Relaxed crystal structures

Bi3In5Se12 (Ia-3d), relaxed in r2SCAN+rVV10:
{"group": "Ia-3d", "cell": {"a": 16.471}, "sites": [["Bi", "24c", 0.125, 0, 0.25], ["In", "16a", 0, 0, 0], ["In", "24d", 0.375, 0, 0.25], ["Se", "96h", 0.0235, 0.0642, 0.651]]}

Bi11In20WSe48 (P1), relaxed in r2SCAN+rVV10:
{"group": "P1", "cell": {"a": 14.381, "b": 14.082, "c": 14.676, "alpha": 110.49, "beta": 109, "gamma": 109.73}, "sites": [["W", "1a", 0.1824, 0.8772, 0.7575], ["Bi", "1a", 0.8616, 0.1366, 0.2778], ["Bi", "1a", 0.0987, 0.7546, 0.3793], ["Bi", "1a", 0.9029, 0.248, 0.6552], ["Bi", "1a", 0.3696, 0.6342, 0.2899], ["Bi", "1a", 0.6164, 0.3628, 0.6987], ["Bi", "1a", 0.3945, 0.2245, 0.0714], ["Bi", "1a", 0.6224, 0.7602, 0.9121], ["Bi", "1a", 0.7156, 0.6283, 0.3489], ["Bi", "1a", 0.2745, 0.3753, 0.616], ["Bi", "1a", 0.2174, 0.851, 0.086], ["Bi", "1a", 0.8093, 0.1422, 0.8991], ["In", "1a", 0.0017, -0.0209, -0.0073], ["In", "1a", -0.0216, -0.0115, 0.4859], ["In", "1a", 0.5091, 0.0025, 0.5089], ["In", "1a", 0.5034, 0.495, 0.4874], ["In", "1a", 0.0152, 0.515, 0.5156], ["In", "1a", 0.5192, 0.0169, 0.0009], ["In", "1a", 0.4928, 0.4806, -0.0219], ["In", "1a", 0.0073, 0.5105, 0.0102], ["In", "1a", 0.349, 0.0934, 0.6592], ["In", "1a", 0.6033, 0.8657, 0.2553], ["In", "1a", 0.4022, 0.7522, 0.6462], ["In", "1a", 0.621, 0.2536, 0.3589], ["In", "1a", 0.124, 0.3801, 0.2555], ["In", "1a", 0.8931, 0.6038, 0.7367], ["In", "1a", 0.1259, 0.1921, 0.8567], ["In", "1a", 0.8769, 0.7579, 0.1114], ["In", "1a", 0.785, 0.3863, 0.1432], ["In", "1a", 0.2339, 0.617, 0.8597], ["In", "1a", 0.2223, 0.0979, 0.3511], ["In", "1a", 0.7617, 0.8848, 0.6292], ["Se", "1a", 0.085, 0.3734, 0.4099], ["Se", "1a", 0.9771, 0.6823, 0.6345], ["Se", "1a", 0.9923, 0.2838, 0.8759], ["Se", "1a", 0.0544, 0.7315, 0.1592], ["Se", "1a", 0.4012, 0.3144, 0.7553], ["Se", "1a", 0.5612, 0.6535, 0.1934], ["Se", "1a", 0.5661, 0.9194, 0.8446], ["Se", "1a", 0.4662, 0.079, 0.16], ["Se", "1a", 1.0153, 0.1921, 0.0606], ["Se", "1a", -0.0088, 0.7722, 0.9427], ["Se", "1a", 0.4468, 0.5907, 0.6446], ["Se", "1a", 0.5772, 0.4114, 0.347], ["Se", "1a", 0.5501, 0.1286, 0.7152], ["Se", "1a", 0.4426, 0.8741, 0.2932], ["Se", "1a", 0.0843, 0.196, 0.6744], ["Se", "1a", 0.9017, 0.7809, 0.3059], ["Se", "1a", 0.6746, 0.5834, 0.9499], ["Se", "1a", 0.323, 0.3751, 0.0162], ["Se", "1a", 0.085, 0.1275, 0.4195], ["Se", "1a", 0.8886, 0.8473, 0.5535], ["Se", "1a", 0.6146, 0.2111, 0.5161], ["Se", "1a", 0.3795, 0.7864, 0.4799], ["Se", "1a", 0.7498, 0.1792, 0.1002], ["Se", "1a", 0.271, 0.8282, 0.9061], ["Se", "1a", 0.8747, 0.9336, 0.0938], ["Se", "1a", 0.1295, 0.0177, 0.882], ["Se", "1a", 0.8053, 0.3711, 0.9721], ["Se", "1a", 0.2101, 0.6235, 0.0283], ["Se", "1a", 0.8273, 0.2986, 0.4229], ["Se", "1a", 0.2087, 0.7278, 0.6183], ["Se", "1a", 0.4, 0.3093, 0.5111], ["Se", "1a", 0.5871, 0.6837, 0.4601], ["Se", "1a", 0.7251, 0.0521, 0.6365], ["Se", "1a", 0.2849, 0.9819, 0.4345], ["Se", "1a", 0.6889, 0.5684, 0.6836], ["Se", "1a", 0.3239, 0.4206, 0.2906], ["Se", "1a", 0.0868, 0.4433, 0.6626], ["Se", "1a", 0.9112, 0.5538, 0.3502], ["Se", "1a", 0.6198, 0.9129, 0.1022], ["Se", "1a", 0.3835, 0.0712, 0.8743], ["Se", "1a", 0.7977, 0.9068, 0.8197], ["Se", "1a", 0.2147, 0.0784, 0.1695], ["Se", "1a", 0.8088, 0.034, 0.4114], ["Se", "1a", 0.1503, 0.9411, 0.6071], ["Se", "1a", 0.4078, 0.5878, 0.8743], ["Se", "1a", 0.5956, 0.3952, 0.0991], ["Se", "1a", 0.8678, 0.4402, 0.7871], ["Se", "1a", 0.1271, 0.5482, 0.2209]]}

Bi11In20OsSe48 (P1), relaxed in r2SCAN+rVV10:
{"group": "P1", "cell": {"a": 14.122, "b": 14.368, "c": 14.537, "alpha": 106.94, "beta": 111.37, "gamma": 110.43}, "sites": [["Os", "1a", 0.1401, 0.8334, 0.6917], ["Bi", "1a", 0.8453, 0.1368, 0.2257], ["Bi", "1a", 0.1308, 0.7455, 0.3726], ["Bi", "1a", 0.8507, 0.1838, 0.5823], ["Bi", "1a", 0.3597, 0.6238, 0.2093], ["Bi", "1a", 0.6464, 0.4169, 0.7795], ["Bi", "1a", 0.3504, 0.2662, 0.155], ["Bi", "1a", 0.634, 0.7521, 0.8572], ["Bi", "1a", 0.7398, 0.5777, 0.3775], ["Bi", "1a", 0.2432, 0.3477, 0.6561], ["Bi", "1a", 0.2375, 0.9041, 0.1517], ["Bi", "1a", 0.7489, 0.1539, 0.8911], ["In", "1a", -0.0127, -0.0037, 0.0077], ["In", "1a", 0.0057, -0.0285, 0.4963], ["In", "1a", 0.5139, -0.0147, 0.5014], ["In", "1a", 0.5157, 0.5156, 0.518], ["In", "1a", 0.0034, 0.4815, 0.4936], ["In", "1a", 0.4529, -0.038, -0.0312], ["In", "1a", 0.5001, 0.5084, 0.0109], ["In", "1a", 0.0006, 0.5019, -0.0121], ["In", "1a", 0.3871, 0.1119, 0.7416], ["In", "1a", 0.6131, 0.8753, 0.2446], ["In", "1a", 0.3952, 0.7601, 0.6314], ["In", "1a", 0.5979, 0.209, 0.3417], ["In", "1a", 0.1181, 0.3765, 0.2458], ["In", "1a", 0.9151, 0.6574, 0.7738], ["In", "1a", 0.1069, 0.2543, 0.8856], ["In", "1a", 0.8825, 0.7617, 0.1363], ["In", "1a", 0.7418, 0.3782, 0.1288], ["In", "1a", 0.2292, 0.6038, 0.8433], ["In", "1a", 0.2725, 0.1408, 0.4155], ["In", "1a", 0.7961, 0.8575, 0.6381], ["Se", "1a", 0.0824, 0.3564, 0.4007], ["Se", "1a", 0.945, 0.6471, 0.6001], ["Se", "1a", 0.933, 0.2855, 0.8513], ["Se", "1a", 0.0402, 0.7152, 0.1275], ["Se", "1a", 0.4219, 0.317, 0.8013], ["Se", "1a", 0.5827, 0.6788, 0.2128], ["Se", "1a", 0.5443, 0.9155, 0.8334], ["Se", "1a", 0.4237, 0.077, 0.1383], ["Se", "1a", 0.9513, 0.1767, 0.0821], ["Se", "1a", 0.0631, 0.8599, 0.9373], ["Se", "1a", 0.4222, 0.5927, 0.6327], ["Se", "1a", 0.6104, 0.4078, 0.4084], ["Se", "1a", 0.557, 0.1351, 0.7045], ["Se", "1a", 0.4494, 0.8721, 0.2828], ["Se", "1a", 0.0927, 0.1945, 0.6918], ["Se", "1a", 0.9074, 0.7677, 0.3229], ["Se", "1a", 0.6773, 0.5905, 0.9694], ["Se", "1a", 0.3156, 0.418, 0.0444], ["Se", "1a", 0.1027, 0.1297, 0.4443], ["Se", "1a", 1.0067, 0.922, 0.667], ["Se", "1a", 0.6323, 0.1893, 0.5201], ["Se", "1a", 0.3786, 0.776, 0.4575], ["Se", "1a", 0.6823, 0.1694, 0.0663], ["Se", "1a", 0.2259, 0.7846, 0.8484], ["Se", "1a", 0.867, 0.9202, 0.0991], ["Se", "1a", 0.1368, 0.1148, 0.9523], ["Se", "1a", 0.7849, 0.3792, 0.9709], ["Se", "1a", 0.2146, 0.6385, 0.0236], ["Se", "1a", 0.8076, 0.2646, 0.3826], ["Se", "1a", 0.1781, 0.7002, 0.5781], ["Se", "1a", 0.4435, 0.3421, 0.5612], ["Se", "1a", 0.6167, 0.6717, 0.466], ["Se", "1a", 0.7331, 0.0093, 0.6169], ["Se", "1a", 0.2911, 0.965, 0.39], ["Se", "1a", 0.7021, 0.612, 0.7359], ["Se", "1a", 0.334, 0.4295, 0.303], ["Se", "1a", 0.0652, 0.4255, 0.6557], ["Se", "1a", 0.9132, 0.5294, 0.3268], ["Se", "1a", 0.6059, 0.911, 0.0811], ["Se", "1a", 0.3124, 0.0234, 0.8505], ["Se", "1a", 0.7815, 0.9118, 0.8178], ["Se", "1a", 0.2143, 0.1037, 0.21], ["Se", "1a", 0.8314, 0.0226, 0.3999], ["Se", "1a", 0.1835, 0.9246, 0.5766], ["Se", "1a", 0.405, 0.5758, 0.8661], ["Se", "1a", 0.5717, 0.4049, 0.1292], ["Se", "1a", 0.8715, 0.4718, 0.7816], ["Se", "1a", 0.1228, 0.5368, 0.1996]]}

Bi11In20MoSe48 (P1), relaxed in r2SCAN+rVV10:
{"group": "P1", "cell": {"a": 14.373, "b": 14.114, "c": 14.496, "alpha": 110.09, "beta": 108.97, "gamma": 109.35}, "sites": [["Mo", "1a", 0.1687, 0.8785, 0.7537], ["Bi", "1a", 0.8555, 0.1178, 0.2588], ["Bi", "1a", 0.1027, 0.7458, 0.3616], ["Bi", "1a", 0.8958, 0.2425, 0.6518], ["Bi", "1a", 0.3827, 0.6449, 0.2896], ["Bi", "1a", 0.6053, 0.3599, 0.6978], ["Bi", "1a", 0.4226, 0.2713, 0.126], ["Bi", "1a", 0.6149, 0.7626, 0.9071], ["Bi", "1a", 0.7373, 0.6514, 0.3566], ["Bi", "1a", 0.2558, 0.3784, 0.5973], ["Bi", "1a", 0.1984, 0.8458, 0.0921], ["Bi", "1a", 0.7931, 0.1446, 0.903], ["In", "1a", -0.0039, -0.0151, -0.0144], ["In", "1a", 0.0046, 0.0031, 0.5], ["In", "1a", 0.4929, 0.0036, 0.5005], ["In", "1a", 0.5054, 0.5002, 0.4894], ["In", "1a", 0.0121, 0.5162, 0.5173], ["In", "1a", 0.5033, 0.0163, -0.0014], ["In", "1a", 0.4813, 0.4812, -0.0291], ["In", "1a", 0.0053, 0.4907, -0.0033], ["In", "1a", 0.3651, 0.1173, 0.7229], ["In", "1a", 0.6181, 0.8723, 0.2632], ["In", "1a", 0.3902, 0.7492, 0.6404], ["In", "1a", 0.633, 0.2556, 0.364], ["In", "1a", 0.1355, 0.3838, 0.2546], ["In", "1a", 0.8884, 0.6032, 0.7367], ["In", "1a", 0.1367, 0.2037, 0.8642], ["In", "1a", 0.8604, 0.7478, 0.1074], ["In", "1a", 0.7788, 0.3844, 0.1428], ["In", "1a", 0.2334, 0.6304, 0.8614], ["In", "1a", 0.2289, 0.1033, 0.3477], ["In", "1a", 0.7562, 0.8903, 0.6348], ["Se", "1a", 0.0994, 0.3892, 0.4171], ["Se", "1a", 0.9634, 0.6776, 0.6259], ["Se", "1a", 0.9842, 0.2729, 0.8765], ["Se", "1a", 0.0242, 0.7011, 0.136], ["Se", "1a", 0.3957, 0.3202, 0.7562], ["Se", "1a", 0.5731, 0.6608, 0.1964], ["Se", "1a", 0.5482, 0.9166, 0.8402], ["Se", "1a", 0.4651, 0.0929, 0.1681], ["Se", "1a", 0.9803, 0.1809, 0.0827], ["Se", "1a", -0.0197, 0.7749, 0.9393], ["Se", "1a", 0.4427, 0.5933, 0.6435], ["Se", "1a", 0.598, 0.4229, 0.3612], ["Se", "1a", 0.5407, 0.1281, 0.7116], ["Se", "1a", 0.452, 0.8734, 0.2908], ["Se", "1a", 0.0897, 0.2082, 0.679], ["Se", "1a", 0.9106, 0.7896, 0.3138], ["Se", "1a", 0.6632, 0.5802, 0.9439], ["Se", "1a", 0.3229, 0.3922, 0.0251], ["Se", "1a", 0.0879, 0.1312, 0.4133], ["Se", "1a", 0.8858, 0.8621, 0.5556], ["Se", "1a", 0.612, 0.2109, 0.5174], ["Se", "1a", 0.3772, 0.787, 0.4756], ["Se", "1a", 0.7282, 0.1745, 0.0918], ["Se", "1a", 0.2607, 0.8374, 0.9138], ["Se", "1a", 0.8715, 0.928, 0.0951], ["Se", "1a", 0.0835, 0.0027, 0.8464], ["Se", "1a", 0.8024, 0.3684, 0.9705], ["Se", "1a", 0.2061, 0.626, 0.0276], ["Se", "1a", 0.8349, 0.2965, 0.4208], ["Se", "1a", 0.201, 0.7272, 0.6208], ["Se", "1a", 0.3971, 0.3127, 0.5094], ["Se", "1a", 0.5919, 0.6869, 0.4628], ["Se", "1a", 0.7152, 0.0533, 0.6322], ["Se", "1a", 0.2736, 0.9543, 0.3831], ["Se", "1a", 0.6836, 0.5663, 0.6844], ["Se", "1a", 0.3326, 0.4195, 0.2857], ["Se", "1a", 0.0876, 0.4505, 0.6682], ["Se", "1a", 0.9185, 0.5533, 0.3446], ["Se", "1a", 0.621, 0.9219, 0.1058], ["Se", "1a", 0.3632, 0.0787, 0.8886], ["Se", "1a", 0.7842, 0.9036, 0.8231], ["Se", "1a", 0.2075, 0.0786, 0.1564], ["Se", "1a", 0.8229, 0.0369, 0.4095], ["Se", "1a", 0.1586, 0.9436, 0.5965], ["Se", "1a", 0.4094, 0.6052, 0.8822], ["Se", "1a", 0.5908, 0.3953, 0.0927], ["Se", "1a", 0.8627, 0.4363, 0.7817], ["Se", "1a", 0.1351, 0.5482, 0.2156]]}

AgBi11In20Se48 (P1), relaxed in r2SCAN+rVV10:
{"group": "P1", "cell": {"a": 14.049, "b": 14.278, "c": 14.665, "alpha": 110.7, "beta": 110.08, "gamma": 107.07}, "sites": [["Ag", "1a", 0.1517, 0.8989, 0.7524], ["Bi", "1a", 0.8658, 0.1129, 0.2666], ["Bi", "1a", 0.109, 0.7107, 0.3584], ["Bi", "1a", 0.857, 0.204, 0.6183], ["Bi", "1a", 0.3478, 0.6013, 0.1921], ["Bi", "1a", 0.6068, 0.3475, 0.6872], ["Bi", "1a", 0.3955, 0.262, 0.1065], ["Bi", "1a", 0.6259, 0.7678, 0.9214], ["Bi", "1a", 0.771, 0.6247, 0.4248], ["Bi", "1a", 0.276, 0.4144, 0.6143], ["Bi", "1a", 0.2013, 0.8412, 0.0787], ["Bi", "1a", 0.7725, 0.1449, 0.9158], ["In", "1a", 0.0046, 0.0109, 0.0106], ["In", "1a", 0.0048, -0.0023, 0.5032], ["In", "1a", 0.4947, -0.0311, 0.5019], ["In", "1a", 0.5094, 0.5067, 0.4951], ["In", "1a", 0.0198, 0.5087, 0.5114], ["In", "1a", 0.4838, 0.0064, -0.013], ["In", "1a", 0.5151, 0.507, -0.0023], ["In", "1a", -0.0238, 0.4884, -0.0105], ["In", "1a", 0.4237, 0.1581, 0.7629], ["In", "1a", 0.5933, 0.8682, 0.2486], ["In", "1a", 0.3696, 0.7584, 0.63], ["In", "1a", 0.6368, 0.2441, 0.3623], ["In", "1a", 0.1491, 0.3834, 0.2536], ["In", "1a", 0.8667, 0.6029, 0.744], ["In", "1a", 0.1082, 0.2181, 0.872], ["In", "1a", 0.8895, 0.7717, 0.1481], ["In", "1a", 0.7517, 0.3738, 0.132], ["In", "1a", 0.25, 0.6424, 0.8625], ["In", "1a", 0.2208, 0.1125, 0.369], ["In", "1a", 0.7993, 0.8891, 0.6581], ["Se", "1a", 0.1147, 0.3895, 0.416], ["Se", "1a", 0.9273, 0.6307, 0.6075], ["Se", "1a", 0.9395, 0.2614, 0.8616], ["Se", "1a", 0.0468, 0.7128, 0.1423], ["Se", "1a", 0.4326, 0.3457, 0.7838], ["Se", "1a", 0.5685, 0.6699, 0.2067], ["Se", "1a", 0.5339, 0.9131, 0.8314], ["Se", "1a", 0.4588, 0.0998, 0.1639], ["Se", "1a", 0.9715, 0.1887, 0.1051], ["Se", "1a", -0.0141, 0.7919, 0.9321], ["Se", "1a", 0.4335, 0.606, 0.6364], ["Se", "1a", 0.6007, 0.4132, 0.3716], ["Se", "1a", 0.5751, 0.1273, 0.7112], ["Se", "1a", 0.4233, 0.8687, 0.28], ["Se", "1a", 0.0748, 0.1989, 0.6802], ["Se", "1a", 0.9262, 0.7882, 0.3383], ["Se", "1a", 0.6939, 0.612, 0.9774], ["Se", "1a", 0.3106, 0.4008, 0.0094], ["Se", "1a", 0.0811, 0.146, 0.4351], ["Se", "1a", 0.9552, 0.8784, 0.6048], ["Se", "1a", 0.6076, 0.1857, 0.5046], ["Se", "1a", 0.3728, 0.7627, 0.4569], ["Se", "1a", 0.7094, 0.1724, 0.0921], ["Se", "1a", 0.2602, 0.8365, 0.903], ["Se", "1a", 0.8788, 0.9304, 0.1072], ["Se", "1a", 0.1413, 0.0773, 0.9321], ["Se", "1a", 0.7725, 0.3675, 0.9639], ["Se", "1a", 0.1916, 0.6099, 0.0052], ["Se", "1a", 0.847, 0.2923, 0.4272], ["Se", "1a", 0.1673, 0.7298, 0.5877], ["Se", "1a", 0.399, 0.3149, 0.5077], ["Se", "1a", 0.627, 0.6918, 0.491], ["Se", "1a", 0.7107, -0.0095, 0.5653], ["Se", "1a", 0.2666, 0.9709, 0.4304], ["Se", "1a", 0.6618, 0.5618, 0.7022], ["Se", "1a", 0.3497, 0.4296, 0.2807], ["Se", "1a", 0.1048, 0.4626, 0.6719], ["Se", "1a", 0.9211, 0.5292, 0.3291], ["Se", "1a", 0.6108, 0.9189, 0.0981], ["Se", "1a", 0.3677, 0.1008, 0.8916], ["Se", "1a", 0.7939, 0.923, 0.8377], ["Se", "1a", 0.2072, 0.0657, 0.1802], ["Se", "1a", 0.8081, 0.0206, 0.3935], ["Se", "1a", 0.2258, 0.9941, 0.5786], ["Se", "1a", 0.4206, 0.6025, 0.879], ["Se", "1a", 0.5952, 0.4304, 0.1359], ["Se", "1a", 0.8646, 0.4362, 0.7753], ["Se", "1a", 0.1201, 0.5263, 0.193]]}

Bi11In20RuSe48 (P1), relaxed in r2SCAN+rVV10:
{"group": "P1", "cell": {"a": 14.166, "b": 14.185, "c": 14.536, "alpha": 109.71, "beta": 110.57, "gamma": 107.07}, "sites": [["Ru", "1a", 0.1719, 0.9265, 0.7501], ["Bi", "1a", 0.9086, 0.162, 0.2578], ["Bi", "1a", 0.1304, 0.7677, 0.3779], ["Bi", "1a", 0.8498, 0.2032, 0.5973], ["Bi", "1a", 0.4106, 0.6504, 0.3023], ["Bi", "1a", 0.6154, 0.349, 0.6976], ["Bi", "1a", 0.3892, 0.2477, 0.0925], ["Bi", "1a", 0.6045, 0.7488, 0.9064], ["Bi", "1a", 0.742, 0.5931, 0.3866], ["Bi", "1a", 0.2647, 0.4112, 0.6411], ["Bi", "1a", 0.1956, 0.8444, 0.113], ["Bi", "1a", 0.8017, 0.1558, 0.9062], ["In", "1a", -0.002, -0.0187, -0.0043], ["In", "1a", 0.0068, 0.007, 0.5076], ["In", "1a", 0.4976, -0.0078, 0.4986], ["In", "1a", 0.5, 0.4981, 0.5044], ["In", "1a", -0.0011, 0.5073, 0.5], ["In", "1a", 0.4963, -0.0049, -0.0091], ["In", "1a", 0.5011, 0.5022, 0.0048], ["In", "1a", 0.0029, 0.4948, -0.0087], ["In", "1a", 0.3958, 0.1574, 0.7414], ["In", "1a", 0.613, 0.8597, 0.2546], ["In", "1a", 0.3618, 0.7575, 0.6426], ["In", "1a", 0.6343, 0.2397, 0.3482], ["In", "1a", 0.1437, 0.4044, 0.2547], ["In", "1a", 0.8582, 0.6029, 0.7432], ["In", "1a", 0.1301, 0.224, 0.8634], ["In", "1a", 0.8755, 0.7853, 0.1474], ["In", "1a", 0.7647, 0.3683, 0.1291], ["In", "1a", 0.2327, 0.6553, 0.86], ["In", "1a", 0.2292, 0.1179, 0.3614], ["In", "1a", 0.7941, 0.8898, 0.6435], ["Se", "1a", 0.0985, 0.3895, 0.4075], ["Se", "1a", 0.9011, 0.6203, 0.5901], ["Se", "1a", 0.9742, 0.2798, 0.8767], ["Se", "1a", 0.0197, 0.7105, 0.1258], ["Se", "1a", 0.4403, 0.3602, 0.7883], ["Se", "1a", 0.5811, 0.661, 0.2204], ["Se", "1a", 0.541, 0.9143, 0.8281], ["Se", "1a", 0.459, 0.084, 0.1588], ["Se", "1a", 0.9898, 0.197, 0.1004], ["Se", "1a", 0.0245, 0.7987, 0.9074], ["Se", "1a", 0.4048, 0.5882, 0.6282], ["Se", "1a", 0.5851, 0.4049, 0.3669], ["Se", "1a", 0.556, 0.1347, 0.7085], ["Se", "1a", 0.4485, 0.8638, 0.2892], ["Se", "1a", 0.0867, 0.2152, 0.6735], ["Se", "1a", 0.9254, 0.7994, 0.3395], ["Se", "1a", 0.6826, 0.6126, 0.9882], ["Se", "1a", 0.32, 0.4001, 0.0249], ["Se", "1a", 0.0852, 0.1397, 0.4216], ["Se", "1a", 0.9556, 0.8806, 0.6056], ["Se", "1a", 0.6188, 0.1948, 0.5062], ["Se", "1a", 0.3807, 0.7898, 0.4814], ["Se", "1a", 0.7204, 0.1642, 0.0839], ["Se", "1a", 0.2686, 0.8539, 0.8863], ["Se", "1a", 0.8627, 0.9306, 0.0848], ["Se", "1a", 0.1415, 0.0651, 0.9084], ["Se", "1a", 0.7983, 0.3772, 0.9692], ["Se", "1a", 0.2038, 0.633, 0.0187], ["Se", "1a", 0.8427, 0.2874, 0.4162], ["Se", "1a", 0.1579, 0.7294, 0.5847], ["Se", "1a", 0.4057, 0.3117, 0.5206], ["Se", "1a", 0.6149, 0.6885, 0.4905], ["Se", "1a", 0.7211, 0.0346, 0.6267], ["Se", "1a", 0.277, 0.9578, 0.375], ["Se", "1a", 0.6615, 0.5763, 0.7154], ["Se", "1a", 0.3431, 0.4271, 0.2941], ["Se", "1a", 0.0943, 0.4724, 0.6711], ["Se", "1a", 0.9112, 0.5405, 0.3248], ["Se", "1a", 0.6072, 0.8977, 0.0908], ["Se", "1a", 0.3875, 0.1088, 0.8972], ["Se", "1a", 0.8013, 0.9263, 0.8309], ["Se", "1a", 0.2068, 0.0805, 0.1686], ["Se", "1a", 0.8146, 0.0266, 0.4033], ["Se", "1a", 0.202, 0.9808, 0.5979], ["Se", "1a", 0.397, 0.5954, 0.8774], ["Se", "1a", 0.5954, 0.407, 0.1237], ["Se", "1a", 0.8675, 0.4371, 0.7732], ["Se", "1a", 0.1471, 0.5646, 0.2115]]}

Bi11In20NbSe48 (P1), relaxed in r2SCAN+rVV10:
{"group": "P1", "cell": {"a": 14.133, "b": 14.232, "c": 14.505, "alpha": 109.94, "beta": 109.67, "gamma": 108.38}, "sites": [["Nb", "1a", 0.1261, 0.8763, 0.7508], ["Bi", "1a", 0.8428, 0.0981, 0.2523], ["Bi", "1a", 0.1518, 0.8013, 0.4094], ["Bi", "1a", 0.8514, 0.2062, 0.6043], ["Bi", "1a", 0.3554, 0.5876, 0.2079], ["Bi", "1a", 0.6503, 0.3876, 0.7989], ["Bi", "1a", 0.3782, 0.2369, 0.096], ["Bi", "1a", 0.6101, 0.7429, 0.8533], ["Bi", "1a", 0.7659, 0.6202, 0.4172], ["Bi", "1a", 0.2541, 0.3936, 0.5958], ["Bi", "1a", 0.2286, 0.8569, 0.0919], ["Bi", "1a", 0.78, 0.1526, 0.9066], ["In", "1a", -0.0025, -0.0042, 0.0048], ["In", "1a", 0.0044, 0.0006, 0.5063], ["In", "1a", 0.5001, 0.0034, 0.5063], ["In", "1a", 0.5039, 0.4999, 0.495], ["In", "1a", 0.0032, 0.5, 0.5041], ["In", "1a", 0.4977, -0.0003, 0.0011], ["In", "1a", 0.5002, 0.5044, -0.0049], ["In", "1a", 0.013, 0.5125, 0.0073], ["In", "1a", 0.3887, 0.1359, 0.7523], ["In", "1a", 0.5858, 0.8597, 0.245], ["In", "1a", 0.3657, 0.7698, 0.6384], ["In", "1a", 0.6255, 0.2381, 0.3741], ["In", "1a", 0.1364, 0.3809, 0.2426], ["In", "1a", 0.861, 0.6198, 0.7589], ["In", "1a", 0.1017, 0.2213, 0.862], ["In", "1a", 0.8919, 0.7673, 0.1397], ["In", "1a", 0.7467, 0.3729, 0.1456], ["In", "1a", 0.2459, 0.6254, 0.8512], ["In", "1a", 0.2221, 0.1214, 0.3613], ["In", "1a", 0.7653, 0.8714, 0.6377], ["Se", "1a", 0.1029, 0.3906, 0.4096], ["Se", "1a", 0.9229, 0.6384, 0.6128], ["Se", "1a", 0.9525, 0.2851, 0.8696], ["Se", "1a", 0.0657, 0.7375, 0.1478], ["Se", "1a", 0.417, 0.3327, 0.7831], ["Se", "1a", 0.5775, 0.6658, 0.208], ["Se", "1a", 0.5411, 0.9133, 0.8341], ["Se", "1a", 0.4584, 0.0934, 0.1698], ["Se", "1a", 0.9681, 0.1802, 0.0926], ["Se", "1a", 0.0352, 0.8199, 0.9005], ["Se", "1a", 0.4151, 0.6041, 0.6223], ["Se", "1a", 0.6018, 0.4125, 0.3816], ["Se", "1a", 0.5611, 0.1321, 0.732], ["Se", "1a", 0.4261, 0.8688, 0.286], ["Se", "1a", 0.074, 0.2042, 0.6729], ["Se", "1a", 0.9205, 0.7949, 0.3335], ["Se", "1a", 0.6928, 0.5909, 0.979], ["Se", "1a", 0.3069, 0.398, 0.0126], ["Se", "1a", 0.0742, 0.1378, 0.4219], ["Se", "1a", 0.9328, 0.8726, 0.6022], ["Se", "1a", 0.624, 0.2125, 0.5403], ["Se", "1a", 0.3713, 0.7953, 0.4744], ["Se", "1a", 0.7138, 0.1699, 0.0887], ["Se", "1a", 0.2747, 0.8285, 0.8974], ["Se", "1a", 0.8627, 0.9129, 0.0856], ["Se", "1a", 0.1193, 0.0653, 0.9037], ["Se", "1a", 0.8028, 0.3838, 0.9923], ["Se", "1a", 0.2181, 0.6282, 0.0205], ["Se", "1a", 0.8294, 0.2777, 0.4123], ["Se", "1a", 0.1628, 0.7243, 0.6051], ["Se", "1a", 0.3937, 0.3232, 0.5168], ["Se", "1a", 0.5977, 0.6787, 0.4689], ["Se", "1a", 0.7146, 0.0264, 0.6202], ["Se", "1a", 0.297, 1.0135, 0.4525], ["Se", "1a", 0.6551, 0.5688, 0.7137], ["Se", "1a", 0.3374, 0.4134, 0.2753], ["Se", "1a", 0.081, 0.4511, 0.6651], ["Se", "1a", 0.9131, 0.5406, 0.3375], ["Se", "1a", 0.6129, 0.9069, 0.0963], ["Se", "1a", 0.3561, 0.073, 0.8955], ["Se", "1a", 0.786, 0.9121, 0.8304], ["Se", "1a", 0.2075, 0.075, 0.1715], ["Se", "1a", 0.8006, 0.0145, 0.402], ["Se", "1a", 0.1805, 0.9635, 0.6193], ["Se", "1a", 0.4213, 0.5963, 0.8686], ["Se", "1a", 0.5732, 0.4041, 0.1195], ["Se", "1a", 0.8725, 0.4613, 0.7993], ["Se", "1a", 0.1363, 0.5474, 0.2116]]}
